Relaxed structures from a DFT study of Ge on Si's site next to interstitial O in Si3N4 (P63/m)

They can include metastable forms, forms that only their symmetry keeps from distorting, and reference structures, such as a clean host or a free molecule. Many lattices were held, and may come from another functional. Learned potentials proposed many of the starting structures, and made any amorphous part.

A supercell with the defect (1 Ge, 96 N, 1 O and 71 Si atoms), relaxed in r2SCAN:
169
Lattice="0 -13.173 0 11.4082 -6.5865 0 -3.8027 6.5865 11.6245" pbc="T T T"
N 5.248 -12.931 0.646
N 8.601 -15.367 0.724
Si 5.534 -14.737 0.713
Si 9.993 -14.325 0.725
O 6.701 -13.337 0.689
N 1.341 -11.214 0.72
N 8.992 -11.179 0.719
Si -0.232 -10.486 0.725
Si 7.406 -10.49 0.714
N -0.022 -8.772 0.724
N 7.612 -8.773 0.716
N 4.811 -8.743 0.726
Si 1.566 -8.088 0.719
Si 9.205 -8.11 0.73
Si 6.229 -7.738 0.724
N 1.399 -6.368 0.717
N 9.036 -6.388 0.733
N 5.176 -4.639 0.725
Si 3.611 -3.892 0.725
N 1.041 -2.169 0.73
N 3.862 -2.176 0.727
Si 2.463 -1.166 0.727
N 10.38 -17.574 2.182
Si 7.815 -15.877 2.196
N 6.186 -15.289 2.234
N 2.437 -13.367 2.178
N 9.98 -13.373 2.177
Si 2.156 -11.651 2.181
Si 9.812 -11.646 2.176
N 3.699 -10.898 2.18
N 6.617 -10.914 2.19
Si 3.985 -9.201 2.176
N 10.04 -8.557 2.183
N 2.404 -8.515 2.172
N 6.203 -6.797 2.18
Si 1.382 -5.423 2.17
Si 8.995 -5.442 2.183
Si 6.013 -5.072 2.18
N 0 -4.385 2.177
N 2.785 -4.405 2.169
N 7.613 -4.417 2.185
Si 0.218 -2.67 2.179
Ge 5.146 -11.967 2.252
N 8.622 -15.353 3.641
Si 10.015 -14.322 3.631
N 1.343 -11.218 3.643
N 8.989 -11.194 3.638
Si -0.229 -10.49 3.639
Si 7.415 -10.477 3.65
N -0.01 -8.775 3.632
N 4.816 -8.749 3.628
Si 1.576 -8.093 3.629
Si 9.21 -8.102 3.638
Si 6.229 -7.738 3.633
N 1.401 -6.371 3.625
N 9.033 -6.382 3.638
N 5.167 -4.641 3.636
Si 3.587 -3.929 3.628
N 1.017 -2.162 3.632
N 3.786 -2.215 3.647
Si 2.428 -1.155 3.636
Si 5.386 -14.756 3.657
N 5.225 -13.03 3.72
N 7.617 -8.766 3.651
Si 5.194 -12.03 5.129
Si 2.207 -11.657 5.086
N 3.808 -10.987 5.078
N 6.588 -10.995 5.092
Si 4.012 -9.264 5.078
N 2.424 -8.563 5.07
N -1.414 -6.788 5.086
N 6.199 -6.795 5.089
Si 1.378 -5.429 5.077
Si 8.986 -5.435 5.089
Si -1.589 -5.064 5.088
Si 6.01 -5.073 5.086
N 0.001 -4.386 5.088
N 2.781 -4.417 5.084
N 7.604 -4.4 5.087
Si 0.214 -2.67 5.086
Si 7.817 -2.685 5.096
N -1.37 -1.97 5.092
N 6.227 -2.003 5.113
N 2.394 -0.207 5.088
N -1.031 2.183 5.093
N 8.626 -15.349 6.545
N 1.373 -11.205 6.537
N 8.982 -11.2 6.542
Si -0.213 -10.498 6.54
Si 7.396 -10.498 6.546
N -0.001 -8.782 6.532
N 4.821 -8.766 6.531
N 7.606 -8.783 6.545
Si 1.591 -8.112 6.524
Si 9.198 -8.108 6.541
Si -1.382 -7.741 6.538
Si 6.224 -7.744 6.539
N 1.408 -6.387 6.52
N 9.016 -6.385 6.541
N 5.175 -4.622 6.538
Si 3.593 -3.914 6.531
N 1.021 -2.176 6.541
N 3.803 -2.199 6.54
Si 2.424 -1.158 6.54
N 5.221 -12.977 6.569
Si 5.397 -1.531 6.556
Si 5.186 -12.021 8.011
N 3.802 -10.983 7.992
N 6.585 -10.995 7.996
Si 4.012 -9.266 7.983
N 2.427 -8.563 7.97
N -1.408 -6.789 7.99
N 6.193 -6.793 7.991
Si 1.387 -5.439 7.964
Si -1.592 -5.067 7.992
Si 6.014 -5.068 7.99
N 0.005 -4.395 7.994
N 2.784 -4.411 7.982
N 7.607 -4.392 7.991
Si 0.211 -2.675 7.992
Si 7.82 -2.676 7.998
N -1.375 -1.974 7.995
N 6.234 -1.98 8.003
N 2.398 -0.209 7.989
Si -2.421 1.155 7.99
Si 2.208 1.513 7.99
N -1.021 2.175 7.99
Si 7.39 -10.493 9.446
N -0.01 -8.786 9.423
N 4.824 -8.769 9.436
N 7.604 -8.778 9.445
Si 1.587 -8.138 9.427
Si -1.378 -7.74 9.442
Si 6.218 -7.74 9.444
N 1.425 -6.393 9.417
N -2.436 -4.621 9.444
N 5.177 -4.615 9.441
Si 3.599 -3.902 9.429
N 1.013 -2.17 9.446
N 3.808 -2.19 9.436
Si -2.215 -1.514 9.443
Si 2.423 -1.154 9.444
N -2.389 0.21 9.444
N 1.363 1.946 9.437
Si -0.211 2.67 9.442
N -2.783 4.421 9.449
Si 5.403 -1.524 9.452
N 5.227 0.198 9.454
N 2.382 -8.725 10.828
Si 1.374 -5.365 10.794
Si 5.194 -12.033 10.905
N 3.813 -11.008 10.895
N 6.578 -10.99 10.895
Si 4.015 -9.297 10.878
N -1.377 -6.789 10.902
N 6.184 -6.789 10.896
Si -1.61 -5.07 10.899
Si 6.015 -5.062 10.895
N -0.02 -4.377 10.895
N 2.766 -4.362 10.878
N 7.609 -4.385 10.892
Si 0.199 -2.651 10.9
Si 7.826 -2.67 10.903
N -1.389 -1.964 10.901
N 6.24 -1.971 10.904
N 2.397 -0.209 10.894
Si -2.417 1.167 10.894
Si 2.21 1.517 10.893
N -1.016 2.19 10.9
